Relaxed structures from a DFT study of an O vacancy holding one H in amorphous In-Ga-Zn oxide (In:Ga:Zn = 1:3:2)

They can include metastable forms and reference structures, such as a clean host or a free molecule. Learned potentials proposed many of the starting structures, and made any amorphous part.

A periodic cell (Ga36HIn12O95Zn24, charge -1), relaxed in HSE06:
168
Lattice="12.9185 0 0 0 12.9185 0 0 0 12.9185" pbc="T T T"
O 2.714 2.214 0.077
Ga 7.956 9.256 0.087
Ga 10.291 4.873 0.304
O 10.668 11.98 0.254
O 2.126 5.097 0.36
Zn 4.72 8.777 0.426
O 6.508 3.075 0.538
Zn 6.883 1.191 0.614
Zn 7.398 6.479 0.753
O 4.421 10.732 0.752
O 7.028 10.962 0.834
Ga 11.202 1.801 0.899
O 1.29 7.855 0.879
H 9.417 9.908 0.89
O 0.529 10.81 1.032
In 8.8 12.55 1.134
O 11.423 3.655 1.163
O 11.432 8.055 1.288
In 2.528 11.311 1.255
O 12.67 0.757 1.372
Ga 12.058 11.93 1.416
O 5.657 5.602 1.536
O 9.085 5.591 1.454
Zn 1.526 1.561 1.593
O 7.681 8.13 1.735
Ga 5.662 11.794 1.795
Ga 5.679 3.839 1.981
O 9.961 1.268 2.091
Ga 12.911 7.351 2.084
Zn 10.2 9.311 2.205
O 2.574 0.134 2.382
In 2.22 4.709 2.385
O 4.694 8.272 2.361
O 6.114 0.636 2.493
O 0.97 3.119 2.647
O 0.154 5.654 2.747
O 3.99 3.446 2.756
Ga 12.267 3.981 2.793
Ga 4.962 6.565 2.912
Zn 6.521 9.074 2.872
O 11.503 10.85 2.909
Zn 9.121 6.569 3.082
O 2.441 10.242 3.084
O 8.72 11.595 3.146
Zn 2.759 8.302 3.283
O 5.705 10.798 3.359
O 6.735 3.572 3.476
O 3.174 6.216 3.458
Zn 0.486 10.291 3.549
O 0.597 8.303 3.553
O 9.917 8.174 3.757
Ga 6.716 1.715 3.885
Zn 10.042 1.844 3.918
O 11.081 3.579 4.13
Ga 10.263 11.64 4.088
Ga 2.317 12.772 4.182
O 6.115 6.422 4.329
Ga 3.753 2.648 4.433
Zn 4.027 10.413 4.362
Zn 7.283 11.269 4.426
O 11.018 0.242 4.688
O 8.293 1.56 4.746
O 8.838 5.38 4.696
O 0.722 11.951 4.652
O 2.302 1.568 4.837
O 7.316 9.179 4.842
Ga 7.05 4.877 4.875
O 3.861 8.617 5.029
O 5.314 1.855 5.142
Zn 12.912 7.375 5.101
O 3.695 12.081 5.102
Ga 9.112 8.871 5.23
Ga 10.451 4.769 5.44
Zn 3.118 5.682 5.465
O 9.849 10.571 5.563
Ga 12.512 0.004 5.709
O 3.12 3.833 5.676
O 11.686 6.085 5.894
In 5.77 8.05 5.856
O 6.767 12.201 6.029
Zn 4.83 0.123 6.222
O 1.51 6.631 6.185
O 12.584 8.929 6.331
O 6.257 4.282 6.399
Zn 8.05 0.776 6.491
O 12.747 1.561 6.571
O 4.24 6.656 6.743
In 1.862 2.404 6.762
O 9.439 7.997 6.803
In 2.767 8.154 6.857
O 2.301 10.181 7.018
Ga 5.521 2.75 7.12
O 10.351 3.877 7.053
O 6.939 6.871 7.101
O 9.765 0.34 7.248
Zn 0.256 5.504 7.244
O 5.481 9.633 7.327
O 12.45 11.779 7.338
O 3.949 1.627 7.363
Ga 0.527 10.179 7.359
In 11.354 7.896 7.642
Ga 6.452 11.182 7.567
In 10.135 11.265 7.552
In 10.866 1.993 7.713
O 6.905 1.689 7.831
O 0.859 3.845 7.883
In 5.51 5.743 8.079
Ga 8.269 7.49 8.138
O 4.918 12.193 8.127
O 8.118 11.034 8.298
O 4.965 3.829 8.618
Zn 10.52 5.033 8.647
O 10.696 9.584 8.637
In 3.867 10.369 8.622
O 12.134 6.346 8.711
Zn 0.244 0.066 8.836
O 1.718 1.403 8.756
Ga 3.481 0.592 8.881
O 3.034 8.425 8.952
O 9.097 6.166 9.134
O 0.324 9.426 9.095
O 12.062 1.589 9.38
O 9.349 2.22 9.441
Ga 0.453 2.929 9.442
O 2.633 11.896 9.448
Ga 7.636 1.572 9.533
O 7.726 8.381 9.627
O 5.44 6.843 9.859
O 11.546 4.037 9.99
O 10.359 11.683 10.015
Ga 1.609 8.473 10.072
Ga 11.714 10.203 10.069
Ga 8.546 11.404 10.068
Ga 4.962 3.105 10.275
O 5.236 10.206 10.305
O 4.106 1.454 10.441
Ga 6.062 8.54 10.38
O 7.411 12.863 10.368
O 12.849 11.796 10.523
O 6.763 2.833 10.65
Zn 12.659 5.578 10.678
Ga 10.431 2.811 10.787
Zn 8.311 6.799 10.791
O 1.124 3.862 10.859
O 1.183 6.929 10.988
Ga 1.707 11.468 10.974
O 4.174 4.252 11.435
Zn 11.228 12.722 11.417
O 1.858 9.708 11.456
O 7.991 10.473 11.487
Zn 5.053 6.044 11.598
O 11.776 9.1 11.565
In 6.153 11.473 11.751
O 7.06 5.615 11.906
O 11.072 1.62 12.001
Ga 2.484 3.768 12.042
O 9.313 3.795 12.024
Ga 7.459 3.834 12.056
Ga 3.672 0.866 12.193
O 11.346 6.014 12.198
O 9.051 7.813 12.262
O 6.34 8.474 12.256
O 2.415 12.455 12.32
O 3.857 7.317 12.409
Ga 10.841 7.777 12.455
Ga 2.154 6.812 12.565
O 5.286 0.194 12.765
Zn 0.394 9.309 12.762

A periodic cell (Ga36HIn12O95Zn24, charge +1), relaxed in r2SCAN:
168
Lattice="12.9185 0 0 0 12.9185 0 0 0 12.9185" pbc="T T T"
O 2.489 2.258 0.044
O 10.684 11.776 0.117
O 2.085 5.147 0.441
Ga 10.289 5.074 0.546
Zn 4.896 8.845 0.487
O 6.673 3.127 0.645
Zn 6.517 1.289 0.65
O 4.723 10.826 0.672
O 7.126 12.328 0.655
Zn 7.079 6.533 0.784
Ga 11.029 1.8 0.919
O 0.871 7.712 0.871
H 11.2 8.392 1.046
In 2.668 11.274 1.125
O 11.253 3.597 1.235
O 0.577 10.768 1.182
O 12.519 0.74 1.332
O 8.511 9.749 1.343
Ga 12.056 11.899 1.322
In 9.026 12.065 1.343
O 8.762 5.801 1.382
O 5.485 5.521 1.52
Zn 1.388 1.533 1.59
Ga 5.728 12.001 1.886
O 9.709 1.098 1.988
O 5.986 8.029 1.978
Ga 5.713 3.826 2.065
O 11.273 5.965 2.219
Zn 10.262 9.221 2.153
O 2.517 0.076 2.283
Ga 12.829 6.974 2.264
O 0.89 3.124 2.51
In 2.335 4.622 2.458
O 5.978 0.843 2.58
O 4.026 3.347 2.775
Ga 12.248 4.15 2.797
Zn 7.22 9.26 2.811
O 2.629 10.002 2.829
O 11.353 10.81 2.785
Ga 5.15 6.663 2.924
Zn 9.467 6.27 3.132
O 5.889 10.772 3.214
O 0.623 5.574 3.263
Zn 0.545 10.275 3.297
O 3.352 6.359 3.365
O 8.667 11.613 3.365
Zn 2.521 8.15 3.452
O 0.456 8.303 3.513
O 6.784 3.63 3.551
O 9.718 8.153 3.641
Zn 10.054 1.789 3.857
Ga 6.757 1.794 3.977
O 11.11 3.494 4.14
Ga 2.346 12.734 4.1
Zn 4.143 10.353 4.152
Ga 10.297 11.577 4.164
O 6.217 6.446 4.387
Ga 3.766 2.589 4.454
O 0.76 11.848 4.529
O 11.091 0.213 4.593
Zn 7.21 11.291 4.587
O 2.317 1.494 4.827
O 8.344 1.559 4.782
O 8.93 5.319 4.775
O 7.386 9.235 4.848
O 3.933 8.608 4.895
O 3.842 12.055 4.86
Ga 7.126 4.911 4.955
Zn 0.016 7.302 5.112
O 5.34 1.889 5.219
Ga 9.173 8.831 5.242
Zn 3.179 5.692 5.415
Ga 10.535 4.66 5.491
O 3.052 3.845 5.584
O 9.981 10.487 5.614
Ga 12.568 12.853 5.641
In 5.826 8.074 5.838
O 11.703 6.052 5.956
O 6.718 12.275 6.097
Zn 4.749 0.113 6.197
O 1.574 6.625 6.157
O 6.257 4.325 6.449
O 12.638 8.844 6.363
Zn 8.047 0.819 6.543
O 12.772 1.451 6.592
In 1.813 2.415 6.735
O 4.277 6.688 6.696
O 9.467 7.971 6.813
In 2.809 8.171 6.832
O 2.33 10.201 6.943
Ga 5.49 2.774 7.125
O 10.376 3.831 7.12
O 9.761 0.311 7.232
O 6.953 6.925 7.164
O 3.898 1.642 7.316
Zn 0.321 5.519 7.263
O 5.466 9.656 7.313
Ga 0.555 10.142 7.34
O 12.463 11.728 7.287
Ga 6.409 11.219 7.609
In 10.142 11.241 7.602
In 11.378 7.843 7.674
O 6.882 1.739 7.849
In 10.854 1.949 7.784
O 0.775 3.815 7.872
In 5.506 5.767 8.088
O 4.863 12.231 8.127
Ga 8.307 7.53 8.18
O 8.076 11.05 8.331
O 4.904 3.857 8.624
In 3.824 10.402 8.598
Zn 0.26 0.076 8.714
Zn 10.57 5.029 8.661
O 10.694 9.537 8.682
O 1.684 1.438 8.76
O 12.209 6.328 8.773
Ga 3.428 0.641 8.85
O 3.039 8.452 8.949
O 9.16 6.195 9.146
O 0.381 9.481 9.122
O 12.056 1.511 9.442
O 2.569 11.922 9.407
O 9.317 2.276 9.491
Ga 0.396 2.929 9.469
Ga 7.582 1.713 9.553
O 7.713 8.378 9.693
O 5.303 6.888 9.882
O 11.542 4.016 10.028
O 10.303 11.72 9.965
Ga 1.631 8.472 10.1
Ga 11.728 10.23 10.054
Ga 8.483 11.57 10.057
Ga 4.898 3.186 10.306
Ga 5.996 8.557 10.31
O 5.213 10.251 10.303
O 7.32 0.073 10.381
O 4.005 1.548 10.386
O 12.793 11.811 10.503
O 6.707 2.92 10.719
Zn 12.691 5.583 10.704
O 1.097 3.948 10.824
Zn 8.262 6.671 10.78
Ga 10.319 2.949 10.886
Ga 1.641 11.449 10.912
O 1.245 6.942 11.033
Zn 11.224 12.847 11.268
O 4.112 4.306 11.505
O 1.88 9.724 11.517
Zn 4.903 6.117 11.635
O 11.844 9.159 11.566
O 7.885 10.729 11.55
In 5.973 11.716 11.675
O 6.929 5.689 11.883
O 10.794 1.601 12.029
Ga 3.424 0.983 12.089
Ga 2.388 3.861 12.077
Ga 7.457 3.947 12.102
O 9.298 4.018 12.074
O 9.154 7.834 12.092
O 6.416 8.447 12.209
O 11.397 6.06 12.259
O 2.337 12.426 12.282
Ga 10.931 7.805 12.369
Ga 8.072 9.224 12.525
O 5.036 0.411 12.656
Ga 2.093 6.865 12.687
O 3.819 7.425 12.656
Zn 0.418 9.339 12.805

A periodic cell (Ga36HIn12O95Zn24, charge +1), relaxed in HSE06:
168
Lattice="12.9185 0 0 0 12.9185 0 0 0 12.9185" pbc="T T T"
O 2.5 2.252 0.021
O 10.675 11.778 0.151
O 2.102 5.143 0.43
Ga 10.295 5.064 0.544
Zn 4.898 8.84 0.484
Zn 6.479 1.282 0.65
O 6.659 3.121 0.643
O 4.708 10.834 0.698
O 7.126 12.322 0.656
Zn 7.089 6.501 0.797
Ga 11.036 1.802 0.912
O 0.867 7.701 0.863
H 11.202 8.39 1.049
In 2.664 11.289 1.141
O 11.26 3.595 1.234
O 0.579 10.776 1.183
O 12.517 0.736 1.327
O 8.499 9.751 1.343
Ga 12.057 11.899 1.343
O 8.784 5.8 1.384
In 9.017 12.084 1.357
O 5.496 5.516 1.539
Zn 1.388 1.537 1.573
Ga 5.744 11.977 1.889
O 9.719 1.1 1.981
O 5.98 8.02 1.979
Ga 5.712 3.821 2.068
O 11.293 5.961 2.222
Zn 10.244 9.23 2.158
O 2.506 0.078 2.292
Ga 12.844 6.967 2.266
In 2.34 4.622 2.443
O 0.9 3.13 2.495
O 5.978 0.824 2.576
O 4.024 3.358 2.785
Ga 12.258 4.147 2.794
Zn 7.211 9.248 2.815
O 2.628 10.001 2.829
O 11.362 10.806 2.796
Ga 5.153 6.658 2.932
Zn 9.492 6.266 3.136
O 0.64 5.564 3.246
O 5.896 10.767 3.227
Zn 0.558 10.272 3.299
O 3.358 6.357 3.364
O 8.682 11.606 3.364
O 6.781 3.624 3.549
Zn 2.527 8.15 3.471
O 0.464 8.292 3.516
O 9.713 8.155 3.65
Zn 10.054 1.78 3.856
Ga 6.748 1.791 3.971
O 11.117 3.493 4.133
Ga 2.343 12.746 4.107
Zn 4.136 10.357 4.153
Ga 10.305 11.563 4.171
O 6.214 6.445 4.394
Ga 3.764 2.603 4.465
O 0.761 11.86 4.53
O 11.087 0.199 4.605
Zn 7.225 11.277 4.593
O 2.324 1.501 4.837
O 8.334 1.546 4.769
O 8.934 5.301 4.77
O 3.935 8.612 4.914
O 7.386 9.221 4.858
O 3.827 12.055 4.868
Ga 7.128 4.909 4.95
Zn 0.014 7.317 5.129
O 5.338 1.892 5.209
Ga 9.169 8.822 5.252
Zn 3.163 5.698 5.426
Ga 10.541 4.65 5.486
O 3.038 3.849 5.587
O 9.965 10.484 5.621
Ga 12.57 12.858 5.644
In 5.82 8.074 5.844
O 11.707 6.039 5.941
O 6.722 12.267 6.099
Zn 4.755 0.119 6.188
O 1.575 6.652 6.177
O 6.26 4.324 6.441
O 12.616 8.854 6.372
Zn 8.05 0.818 6.537
O 12.769 1.461 6.58
In 1.81 2.418 6.732
O 4.274 6.69 6.706
O 9.467 7.964 6.824
In 2.822 8.173 6.852
O 2.321 10.185 6.961
Ga 5.503 2.779 7.13
O 10.387 3.821 7.114
O 9.767 0.313 7.243
O 6.939 6.932 7.166
O 3.915 1.654 7.314
Zn 0.304 5.522 7.261
O 5.463 9.659 7.319
Ga 0.547 10.142 7.346
O 12.47 11.733 7.285
Ga 6.405 11.219 7.608
In 10.135 11.247 7.598
In 11.372 7.861 7.679
O 6.895 1.747 7.849
In 10.86 1.948 7.777
O 0.792 3.824 7.868
In 5.503 5.772 8.084
O 4.856 12.229 8.117
Ga 8.299 7.511 8.18
O 8.075 11.062 8.329
O 4.933 3.868 8.626
In 3.824 10.41 8.599
Zn 0.256 0.083 8.72
O 1.69 1.431 8.728
Zn 10.547 5.021 8.662
O 10.707 9.561 8.669
Ga 3.431 0.645 8.836
O 12.174 6.335 8.759
O 3.04 8.47 8.958
O 9.119 6.167 9.147
O 0.375 9.474 9.122
O 12.066 1.536 9.419
O 2.585 11.925 9.422
O 9.322 2.279 9.495
Ga 0.398 2.944 9.455
Ga 7.59 1.718 9.553
O 7.714 8.38 9.681
O 5.319 6.897 9.872
O 11.536 4.022 10.031
O 10.303 11.71 9.982
Ga 1.631 8.478 10.103
Ga 11.731 10.232 10.055
Ga 8.486 11.569 10.052
Ga 4.9 3.186 10.299
Ga 6.003 8.57 10.301
O 5.224 10.264 10.293
O 7.333 0.075 10.372
O 3.99 1.56 10.37
O 12.797 11.814 10.5
O 6.705 2.913 10.721
Zn 12.68 5.585 10.704
O 1.095 3.943 10.821
Zn 8.251 6.685 10.786
Ga 10.325 2.942 10.886
Ga 1.643 11.452 10.915
O 1.244 6.946 11.028
Zn 11.212 12.817 11.305
O 4.105 4.309 11.481
O 1.864 9.726 11.513
O 7.88 10.732 11.541
Zn 4.901 6.123 11.617
O 11.831 9.164 11.57
In 5.988 11.722 11.653
O 6.93 5.679 11.89
O 10.813 1.598 12.024
Ga 3.424 0.973 12.066
Ga 2.392 3.857 12.065
Ga 7.457 3.937 12.103
O 9.296 3.994 12.084
O 9.145 7.85 12.096
O 6.41 8.467 12.195
O 11.379 6.067 12.257
O 2.342 12.42 12.286
Ga 10.918 7.81 12.371
Ga 8.063 9.236 12.527
O 5.044 0.402 12.602
O 3.811 7.424 12.646
Ga 2.091 6.861 12.679
Zn 0.412 9.338 12.81

A periodic cell (Ga36HIn12O95Zn24, charge +1), relaxed in r2SCAN:
168
Lattice="12.9185 0 0 0 12.9185 0 0 0 12.9185" pbc="T T T"
O 2.49 2.269 0.046
O 10.786 11.816 0.158
Ga 10.312 4.838 0.264
O 2.13 5.172 0.365
Zn 4.88 8.79 0.478
O 6.664 3.115 0.622
Zn 6.473 1.266 0.687
O 4.736 10.85 0.716
O 7.123 12.288 0.715
Zn 7.383 6.372 0.754
Ga 11.058 1.745 0.875
O 1.351 7.897 0.93
O 0.629 10.787 1.149
O 11.341 3.565 1.174
O 11.49 8.116 1.226
In 2.692 11.307 1.188
In 9.066 12.062 1.291
O 12.551 0.777 1.435
O 9.134 5.619 1.402
Ga 12.143 11.912 1.396
O 5.625 5.609 1.52
Zn 1.438 1.566 1.607
O 9.685 1.114 1.918
H 8.252 8.337 1.863
Ga 5.687 3.861 2.014
Ga 5.735 11.951 1.962
Ga 0.005 7.355 2.081
Zn 10.21 9.311 2.11
O 7.597 7.698 2.224
O 2.561 0.145 2.301
In 2.186 4.714 2.387
O 4.727 8.273 2.372
O 5.927 0.822 2.586
O 0.935 3.118 2.666
O 3.983 3.452 2.731
O 0.094 5.647 2.725
Ga 12.219 3.955 2.782
O 11.449 10.815 2.832
Ga 4.934 6.54 2.931
O 2.577 10.238 3.005
Zn 9.148 6.466 3.134
Zn 6.424 8.953 3.134
Zn 2.747 8.285 3.27
O 8.713 11.467 3.267
Zn 0.569 10.299 3.407
O 5.826 10.793 3.353
O 6.733 3.642 3.524
O 3.146 6.233 3.459
O 0.622 8.326 3.543
O 9.944 8.164 3.7
Zn 9.978 1.754 3.812
Ga 6.693 1.806 3.966
O 10.99 3.506 4.074
Ga 2.335 12.774 4.108
Ga 10.312 11.537 4.153
Ga 3.731 2.65 4.406
O 6.051 6.442 4.384
Zn 4.042 10.405 4.401
O 11.037 0.216 4.563
Zn 7.317 11.205 4.59
O 0.743 11.921 4.57
O 8.289 1.52 4.735
O 8.827 5.386 4.74
O 2.281 1.558 4.785
Ga 7.029 4.93 4.939
O 7.335 9.157 4.938
O 3.876 8.621 5.022
O 3.799 12.142 4.955
Zn 12.894 7.37 5.067
O 5.292 1.919 5.203
Ga 9.162 8.795 5.223
Ga 10.449 4.723 5.426
Zn 3.132 5.684 5.484
O 9.875 10.504 5.612
Ga 12.518 12.903 5.633
O 3.098 3.836 5.652
O 11.697 6.044 5.847
In 5.747 8.042 5.953
O 1.503 6.623 6.146
O 6.732 12.226 6.071
Zn 4.794 0.138 6.245
O 12.599 8.905 6.319
Zn 8.025 0.792 6.511
O 12.711 1.537 6.513
O 6.246 4.326 6.458
In 1.817 2.396 6.717
O 4.221 6.663 6.791
O 9.467 7.942 6.805
In 2.726 8.162 6.854
O 10.334 3.868 7.048
O 2.32 10.216 6.99
Ga 5.449 2.783 7.106
O 9.755 0.306 7.175
Zn 0.259 5.484 7.194
O 6.955 6.9 7.184
O 3.88 1.625 7.337
Ga 0.538 10.181 7.32
O 12.425 11.761 7.28
O 5.47 9.651 7.371
Ga 6.419 11.213 7.611
In 10.124 11.243 7.599
In 10.841 1.97 7.666
In 11.388 7.869 7.655
O 6.839 1.703 7.808
O 0.796 3.816 7.84
In 5.515 5.76 8.139
Ga 8.306 7.543 8.189
O 4.886 12.212 8.16
O 8.082 11.046 8.34
O 4.885 3.85 8.62
Zn 10.543 5.028 8.627
O 1.629 1.376 8.714
O 12.185 6.312 8.715
O 10.66 9.528 8.669
In 3.862 10.355 8.666
Zn 0.188 0.046 8.765
Ga 3.4 0.601 8.845
O 3.031 8.416 8.957
O 9.14 6.18 9.138
O 0.333 9.427 9.07
O 11.996 1.547 9.387
O 9.301 2.215 9.387
Ga 0.399 2.914 9.413
O 2.612 11.891 9.447
Ga 7.573 1.626 9.499
O 7.788 8.42 9.721
O 5.482 6.877 9.936
O 11.55 4.004 9.963
O 10.313 11.673 9.987
Ga 1.601 8.471 10.076
Ga 11.715 10.169 10.051
Ga 8.491 11.488 10.087
Ga 4.887 3.132 10.277
O 7.356 0.022 10.398
O 3.913 1.559 10.371
O 5.24 10.197 10.396
Ga 6.119 8.557 10.481
O 12.812 11.776 10.475
Zn 12.733 5.548 10.632
O 6.696 2.844 10.66
Ga 10.418 2.773 10.722
O 1.125 3.913 10.777
Zn 8.326 6.724 10.785
Ga 1.66 11.445 10.939
O 1.217 6.943 11.022
Zn 11.252 12.732 11.318
O 4.166 4.26 11.508
O 1.872 9.71 11.475
Zn 5.037 6.032 11.631
O 11.85 9.092 11.555
O 7.931 10.675 11.607
In 6.008 11.666 11.738
O 7.062 5.61 11.902
O 10.935 1.553 11.983
Ga 2.418 3.85 12.032
Ga 7.473 3.826 12.023
O 9.319 3.795 11.961
Ga 3.425 0.973 12.092
O 11.463 5.933 12.207
O 9.195 7.768 12.182
O 2.335 12.43 12.313
O 3.938 7.406 12.429
Ga 10.992 7.694 12.391
O 6.558 8.483 12.408
O 5.072 0.436 12.574
Ga 2.22 6.893 12.587
Zn 0.423 9.333 12.807
Ga 8.287 9.293 12.786

A periodic cell (Ga36HIn12O95Zn24, charge +1), relaxed in HSE06:
168
Lattice="12.9185 0 0 0 12.9185 0 0 0 12.9185" pbc="T T T"
O 2.5 2.26 0.027
O 10.779 11.828 0.181
Ga 10.316 4.834 0.267
O 2.139 5.163 0.361
Zn 4.876 8.784 0.482
O 6.648 3.109 0.622
Zn 6.445 1.257 0.685
O 4.721 10.861 0.733
O 7.129 12.28 0.712
Zn 7.392 6.34 0.775
Ga 11.062 1.742 0.867
O 1.332 7.885 0.908
O 0.632 10.797 1.143
O 11.342 3.561 1.173
O 11.486 8.104 1.235
In 2.688 11.324 1.198
In 9.061 12.069 1.303
O 12.552 0.776 1.425
O 9.149 5.615 1.411
Ga 12.143 11.913 1.403
O 5.63 5.602 1.543
Zn 1.44 1.569 1.595
O 9.696 1.109 1.91
H 8.241 8.333 1.854
Ga 5.682 3.855 2.018
Ga 5.752 11.931 1.957
Ga 0.009 7.35 2.078
Zn 10.223 9.306 2.126
O 7.6 7.695 2.218
O 2.549 0.145 2.313
In 2.189 4.715 2.378
O 4.734 8.264 2.381
O 5.935 0.802 2.583
O 0.946 3.125 2.656
O 3.981 3.453 2.737
O 0.101 5.639 2.702
Ga 12.228 3.951 2.777
O 11.459 10.819 2.839
Ga 4.934 6.536 2.944
O 2.579 10.23 2.994
Zn 9.15 6.466 3.144
Zn 6.433 8.936 3.148
Zn 2.754 8.28 3.289
O 8.727 11.47 3.271
Zn 0.581 10.296 3.407
O 5.841 10.784 3.352
O 6.726 3.636 3.524
O 3.148 6.222 3.457
O 0.624 8.316 3.54
O 9.932 8.167 3.718
Zn 9.976 1.743 3.808
Ga 6.686 1.802 3.96
O 10.999 3.498 4.063
Ga 2.333 12.781 4.119
Ga 10.32 11.528 4.159
Ga 3.727 2.66 4.415
O 6.052 6.442 4.392
Zn 4.05 10.409 4.375
O 11.037 0.204 4.577
Zn 7.324 11.194 4.593
O 0.743 11.928 4.57
O 8.28 1.514 4.723
O 8.829 5.364 4.737
O 2.289 1.559 4.8
Ga 7.029 4.926 4.937
O 3.885 8.628 5.035
O 7.336 9.148 4.954
O 3.784 12.133 4.966
Zn 12.898 7.377 5.083
O 5.288 1.922 5.194
Ga 9.161 8.794 5.244
Ga 10.457 4.705 5.417
Zn 3.119 5.69 5.499
O 3.07 3.842 5.644
O 9.869 10.505 5.62
Ga 12.521 12.902 5.637
O 11.711 6.015 5.816
In 5.744 8.046 5.965
O 6.738 12.223 6.072
Zn 4.795 0.144 6.233
O 1.507 6.649 6.171
O 12.578 8.906 6.329
O 6.24 4.326 6.45
Zn 8.03 0.795 6.504
O 12.714 1.533 6.517
In 1.816 2.401 6.717
O 4.221 6.671 6.799
O 9.471 7.937 6.823
In 2.741 8.169 6.865
O 10.344 3.853 7.04
O 2.305 10.202 7.003
Ga 5.464 2.787 7.114
O 9.76 0.313 7.187
Zn 0.242 5.486 7.188
O 6.94 6.902 7.189
O 3.896 1.639 7.336
Ga 0.527 10.176 7.327
O 12.431 11.761 7.278
O 5.468 9.659 7.374
Ga 6.418 11.218 7.611
In 10.117 11.255 7.596
In 10.849 1.969 7.667
In 11.384 7.893 7.675
O 6.854 1.713 7.81
O 0.803 3.821 7.836
In 5.507 5.768 8.141
O 4.881 12.213 8.15
Ga 8.298 7.518 8.192
O 8.082 11.063 8.34
O 4.912 3.861 8.624
Zn 10.521 5.019 8.623
O 1.641 1.379 8.694
O 12.15 6.316 8.697
O 10.673 9.559 8.661
In 3.863 10.367 8.662
Zn 0.192 0.056 8.759
Ga 3.407 0.608 8.834
O 3.032 8.438 8.958
O 9.105 6.151 9.143
O 0.323 9.415 9.071
O 12.009 1.562 9.371
O 9.307 2.22 9.395
Ga 0.403 2.924 9.403
Ga 7.581 1.635 9.502
O 2.624 11.899 9.451
O 7.783 8.413 9.711
O 5.486 6.886 9.931
O 11.543 4.007 9.963
O 10.314 11.672 10.002
Ga 1.603 8.474 10.073
Ga 11.717 10.177 10.058
Ga 8.495 11.499 10.083
Ga 4.89 3.134 10.273
O 7.364 0.03 10.391
O 3.913 1.565 10.36
O 5.247 10.211 10.384
Ga 6.12 8.569 10.472
O 12.819 11.779 10.47
Zn 12.722 5.549 10.634
O 6.696 2.844 10.664
Ga 10.417 2.78 10.727
O 1.119 3.907 10.778
Zn 8.315 6.728 10.792
Ga 1.665 11.449 10.935
O 1.224 6.941 11.008
Zn 11.251 12.725 11.334
O 4.156 4.264 11.487
O 1.861 9.714 11.462
Zn 5.031 6.039 11.619
O 11.841 9.097 11.56
O 7.923 10.678 11.59
In 6.02 11.667 11.723
O 7.059 5.603 11.914
O 10.945 1.558 11.977
Ga 2.418 3.844 12.024
Ga 7.469 3.822 12.029
O 9.314 3.787 11.976
Ga 3.43 0.964 12.073
O 11.445 5.941 12.205
O 9.189 7.779 12.181
O 2.345 12.424 12.31
O 3.928 7.399 12.436
Ga 10.981 7.702 12.401
O 6.545 8.509 12.392
O 5.08 0.424 12.537
Ga 2.214 6.883 12.579
Zn 0.427 9.338 12.803
Ga 8.276 9.302 12.774
